Relaxed structures: P63/mmc Mo2GaC(0001) on Fm-3m AcH2(111)

7 cells of Mo2GaC(0001) on 4 of AcH2(111), with [41-50] along [10-1]; the film is strained by +3.5% and +3.5% in the plane and −4.7% along its normal. The learned potential PET-MAD placed the film on the substrate, for up to three pairs of terminations. DFT then relaxed up to 6 Å on each side of the interface, with the rest of the substrate held and the rest of the film rigid, and the same atoms of each slab alone.

The interface (16 Ac, 14 C, 14 Ga, 32 H and 28 Mo atoms), relaxed in r2SCAN+rVV10:
104
Lattice="8.3457 0 0 -4.1728 7.2276 0 0 0 38.4" pbc="T T F"
H -0.007 2.416 7.113
H 4.166 2.416 7.113
H -2.093 6.03 7.113
H 2.08 6.03 7.113
Ac 4.166 0.003 7.868
Ac 8.339 0.003 7.868
Ac 2.079 3.617 7.868
Ac 6.252 3.617 7.868
H 2.071 1.207 8.682
H 6.244 1.207 8.682
H -0.015 4.821 8.682
H 4.158 4.821 8.682
H 0.005 0.005 10.353
H 4.178 0.005 10.353
H -2.082 3.619 10.353
H 2.091 3.619 10.353
Ac 2.088 1.206 11.236
Ac 6.261 1.206 11.236
Ac 0.002 4.82 11.236
Ac 4.175 4.82 11.236
H 0 2.409 12.035
H 4.173 2.409 12.035
H -2.086 6.023 12.035
H 2.086 6.023 12.035
H 2.086 1.205 13.739
H 6.259 1.205 13.739
H 0 4.818 13.739
H 4.173 4.818 13.739
Ac 0.011 2.389 14.622
Ac 4.19 2.411 14.633
Ac -2.073 6.018 14.604
Ac 2.08 6.031 14.626
H 4.156 0.017 15.426
H -2.067 3.62 15.436
H 2.094 3.612 15.434
H 4.173 7.199 15.425
H 0.124 2.369 17.163
H 4.17 2.474 17.172
H -2.071 5.991 17.166
H 2.058 5.975 17.157
Ac 4.159 0.031 18.013
Ac -1.984 3.563 18.013
Ac 4.162 7.167 18.01
Ac 2.098 3.646 18.114
H 1.968 0.816 19.089
H 4.551 4.764 19.1
H -0.072 5.046 19.052
H 6.323 1.214 19.756
Mo -0.203 5.477 20.85
Mo 1.684 0.462 20.862
Mo 5.054 4.581 20.871
Mo 4.643 1.472 20.955
Mo -0.808 2.401 20.959
Mo 2.718 6.639 20.97
Mo 2.176 3.488 21.146
C -1.994 5.912 21.881
C -0.171 0.718 21.991
C 2.823 1.738 22.048
C 5.76 2.865 21.999
C 0.328 3.837 22.042
C 3.356 4.949 22.044
C 0.944 6.93 21.989
Mo 3.367 0.018 23.121
Mo -1.442 4.214 23.121
Mo 4.586 6.271 23.12
Mo 6.343 1.091 23.207
Mo 0.967 2.08 23.18
Mo 3.988 3.174 23.174
Mo 1.531 5.241 23.176
Ga 1.582 0.403 25.157
Ga 4.563 1.436 25.157
Ga -0.802 2.468 25.157
Ga 2.178 3.501 25.157
Ga 5.159 4.533 25.157
Ga -0.206 5.566 25.157
Ga 2.774 6.598 25.157
Mo 3.369 0.059 27.148
Mo 6.35 1.092 27.148
Mo 0.985 2.124 27.148
Mo 3.965 3.157 27.148
Mo -1.4 4.189 27.148
Mo 1.581 5.222 27.148
Mo 4.561 6.254 27.148
C -0.208 0.746 28.268
C 2.772 1.779 28.268
C 5.753 2.811 28.268
C 0.388 3.844 28.268
C 3.368 4.876 28.268
C -1.997 5.909 28.268
C 0.984 6.941 28.268
Mo 1.581 0.403 29.383
Mo 4.562 1.436 29.383
Mo -0.803 2.468 29.383
Mo 2.177 3.501 29.383
Mo 5.158 4.533 29.383
Mo -0.207 5.566 29.383
Mo 2.773 6.598 29.383
Ga 3.373 0.067 31.419
Ga 6.353 1.1 31.419
Ga 0.988 2.132 31.419
Ga 3.969 3.165 31.419
Ga -1.396 4.197 31.419
Ga 1.584 5.23 31.419
Ga 4.565 6.263 31.419

The strained slab of P63/mmc Mo2GaC(0001) alone (14 C, 14 Ga and 28 Mo atoms), relaxed in r2SCAN+rVV10:
56
Lattice="8.3457 0 0 -4.1728 7.2276 0 0 0 24" pbc="T T F"
Mo 1.631 0.343 6.767
Mo 4.612 1.375 6.767
Mo -0.753 2.408 6.767
Mo 2.227 3.44 6.767
Mo 5.208 4.473 6.767
Mo -0.157 5.505 6.767
Mo 2.823 6.538 6.767
C -0.173 0.688 7.792
C 2.808 1.72 7.792
C 5.788 2.753 7.792
C 0.423 3.785 7.792
C 3.404 4.818 7.792
C -1.961 5.85 7.792
C 1.019 6.883 7.792
Mo 6.371 1.027 8.95
Mo 1.006 2.06 8.95
Mo 3.986 3.092 8.95
Mo -1.379 4.125 8.95
Mo 1.602 5.157 8.95
Mo 4.582 6.19 8.95
Mo -0.783 7.222 8.95
Ga 1.616 0.339 10.949
Ga 4.596 1.371 10.949
Ga -0.769 2.404 10.949
Ga 2.212 3.436 10.949
Ga 5.193 4.469 10.949
Ga -0.173 5.501 10.949
Ga 2.808 6.534 10.949
Mo 6.383 1.027 12.94
Mo 1.018 2.06 12.94
Mo 3.999 3.092 12.94
Mo -1.366 4.125 12.94
Mo 1.615 5.157 12.94
Mo 4.595 6.19 12.94
Mo -0.77 7.222 12.94
C -0.175 0.682 14.061
C 2.806 1.714 14.061
C 5.787 2.747 14.061
C 0.421 3.78 14.061
C 3.402 4.812 14.061
C -1.963 5.845 14.061
C 1.018 6.877 14.061
Mo 1.615 0.339 15.175
Mo 4.595 1.371 15.175
Mo -0.77 2.404 15.175
Mo 2.211 3.436 15.175
Mo 5.191 4.469 15.175
Mo -0.174 5.501 15.175
Mo 2.807 6.534 15.175
Ga 3.406 0.003 17.211
Ga 6.387 1.036 17.211
Ga 1.022 2.068 17.211
Ga 4.002 3.101 17.211
Ga -1.363 4.133 17.211
Ga 1.618 5.166 17.211
Ga 4.598 6.198 17.211
